Relaxed surfaces of Co5Pt4 (Cmcm)

Miller indices refer to the conventional cell with roughly a = 8.0 Å, b = 4.6 Å, c = 12.9 Å. A slab's termination, or an adsorbate's site, needn't be the most stable one. Unless it was free, the lattice is the bulk crystal's, which may come from another functional.

A (001) slab (10 Co and 8 Pt atoms, net moment 22.3 μB), relaxed in RPBE:
18
Lattice="4.6549 0 0 -2.3275 4.0554 0 0 0 24.8858" pbc="T T F"
Pt 3.126 1.35 7.11
Pt 0.798 2.705 7.11
Co 0.799 0 7.208
Co 2.297 0 9.186
Co 0.062 1.299 9.184
Co 2.39 2.757 9.184
Co 0.804 0 11.232
Pt 3.142 1.337 11.271
Pt 0.815 2.719 11.271
Pt 1.513 1.337 13.614
Pt -0.815 2.719 13.614
Co 3.851 0 13.654
Co 2.358 0 15.7
Co -0.062 1.299 15.702
Co 2.265 2.757 15.702
Co 3.856 0 17.678
Pt 1.529 1.35 17.776
Pt -0.798 2.705 17.776

A (001) slab with O added as an adsorbate (30 Co, 1 O and 24 Pt atoms, net moment 66.8 μB), relaxed in RPBE with the first 27 atoms held:
55
Lattice="-6.9824 4.0554 0 -6.9824 -4.0554 0 0 0 24.8858" pbc="T T F"
Pt -8.512 -2.705 5.86
Pt -10.839 -1.35 5.86
Pt -6.184 -1.35 5.86
Pt -10.839 1.35 5.86
Pt -6.184 1.35 5.86
Pt -8.512 2.705 5.86
Co -13.166 0 5.958
Co -8.511 0 5.958
Co -3.856 0 5.958
Co -6.92 -2.757 7.934
Co -9.248 -1.299 7.934
Co -4.593 -1.299 7.934
Co -11.668 0 7.936
Co -7.013 0 7.936
Co -2.358 0 7.936
Co -9.248 1.299 7.934
Co -4.593 1.299 7.934
Co -6.92 2.757 7.934
Pt -8.495 -2.719 10.021
Pt -10.823 -1.337 10.021
Pt -6.168 -1.337 10.021
Co -13.161 0 9.982
Co -8.506 0 9.982
Co -3.851 0 9.982
Pt -10.823 1.337 10.021
Pt -6.168 1.337 10.021
Pt -8.495 2.719 10.021
Pt -5.466 -2.715 12.362
Pt -7.793 -1.336 12.368
Pt -3.137 -1.336 12.357
Co -10.105 0 12.408
Co -5.455 0 12.404
Co -0.805 0 12.413
Pt -7.793 1.336 12.368
Pt -3.137 1.336 12.357
Pt -5.466 2.715 12.362
Co -11.594 0 14.423
Co -6.938 0 14.435
Co -2.285 0 14.442
Co -7.043 -2.78 14.453
Co -9.384 -1.324 14.457
Co -4.669 -1.297 14.458
Co -9.384 1.324 14.457
Co -4.669 1.297 14.458
Co -7.043 2.78 14.453
Co -10.097 0 16.408
Co -5.47 0 16.403
Pt -5.432 -2.712 16.488
Pt -7.745 -1.331 16.496
Co -0.71 0 16.523
Pt -7.745 1.331 16.496
Pt -5.432 2.712 16.488
Pt -3.14 -1.402 16.622
Pt -3.14 1.402 16.622
O -2.084 0 17.781

A (001) slab with O added as an adsorbate (30 Co, 1 O and 24 Pt atoms, net moment 66.7 μB), relaxed in RPBE with the first 27 atoms held:
55
Lattice="-6.9824 4.0554 0 -6.9824 -4.0554 0 0 0 24.8858" pbc="T T F"
Pt -8.512 -2.705 5.86
Pt -10.839 -1.35 5.86
Pt -6.184 -1.35 5.86
Pt -10.839 1.35 5.86
Pt -6.184 1.35 5.86
Pt -8.512 2.705 5.86
Co -13.166 0 5.958
Co -8.511 0 5.958
Co -3.856 0 5.958
Co -6.92 -2.757 7.934
Co -9.248 -1.299 7.934
Co -4.593 -1.299 7.934
Co -11.668 0 7.936
Co -7.013 0 7.936
Co -2.358 0 7.936
Co -9.248 1.299 7.934
Co -4.593 1.299 7.934
Co -6.92 2.757 7.934
Pt -8.495 -2.719 10.021
Pt -10.823 -1.337 10.021
Pt -6.168 -1.337 10.021
Co -13.161 0 9.982
Co -8.506 0 9.982
Co -3.851 0 9.982
Pt -10.823 1.337 10.021
Pt -6.168 1.337 10.021
Pt -8.495 2.719 10.021
Pt -5.467 -2.718 12.365
Pt -7.796 -1.334 12.366
Pt -3.137 -1.327 12.353
Co -10.112 0.006 12.417
Co -5.456 0.007 12.403
Co -0.804 0.002 12.401
Pt -7.794 1.344 12.354
Pt -3.139 1.345 12.371
Pt -5.467 2.721 12.369
Co -7.053 -2.771 14.437
Co -4.713 -1.298 14.431
Co -6.954 0.005 14.43
Co -9.373 1.299 14.424
Co -9.397 -1.292 14.462
Co -11.59 -0.019 14.459
Co -2.312 0.014 14.453
Co -4.711 1.31 14.467
Co -7.025 2.748 14.454
Co -5.475 -0.038 16.407
Co -0.805 -0.01 16.397
Pt -5.468 -2.687 16.498
Pt -7.762 -1.351 16.498
Pt -3.129 -1.368 16.485
Co -10.102 0.024 16.522
Pt -7.796 1.34 16.485
Pt -3.099 1.283 16.621
Pt -5.524 2.696 16.621
O -10.766 -1.147 17.799
